Relaxed surfaces of SrBaO2 (R-3m)

Miller indices refer to the conventional cell with roughly a = 3.8 Å, c = 18.6 Å. A slab's termination, or an adsorbate's site, needn't be the most stable one. Unless it was free, the lattice is the bulk crystal's, which may come from another functional.

A (10-11) slab (10 Ba, 20 O and 10 Sr atoms), relaxed in r2SCAN:
40
Lattice="6.5783 0 0 2.1672 7.2338 0 0 0 31.903" pbc="T T F"
Ba 4.992 4.452 7.819
O 5.834 2.438 8.865
O 6.792 5.64 8.869
Sr 6.522 0.058 9.516
Sr 1.228 3.575 9.752
O 3.454 4.909 9.829
O 2.042 1.322 10.504
Ba 4.374 2.585 11.002
Ba 5.423 6.296 10.991
O 5.614 0.26 11.837
O 6.745 3.924 11.973
Sr 1.081 1.628 12.765
Sr 2.142 5.283 12.852
O 3.188 3.019 13.55
O 4.246 6.583 13.575
Ba 4.346 0.674 14.31
Ba 5.446 4.274 14.31
O 6.637 1.935 15.148
O 7.744 5.578 15.135
Sr 2.167 3.292 15.952
Sr 3.251 6.909 15.952
O 3.169 1.007 16.768
O 4.276 4.649 16.755
Ba 5.467 2.311 17.593
Ba 6.566 5.911 17.593
O 0.088 0.001 18.328
O 1.146 3.566 18.353
Sr 2.192 1.302 19.051
Sr 3.254 4.957 19.138
O 4.167 2.661 19.93
O 5.299 6.324 20.066
Ba 5.49 0.288 20.912
Ba 6.539 3.999 20.901
O 2.293 5.263 21.399
O 0.88 1.676 22.074
Sr 3.106 3.01 22.151
Sr 4.391 6.527 22.387
O 4.121 0.944 23.034
O 5.079 4.146 23.038
Ba 5.921 2.132 24.084
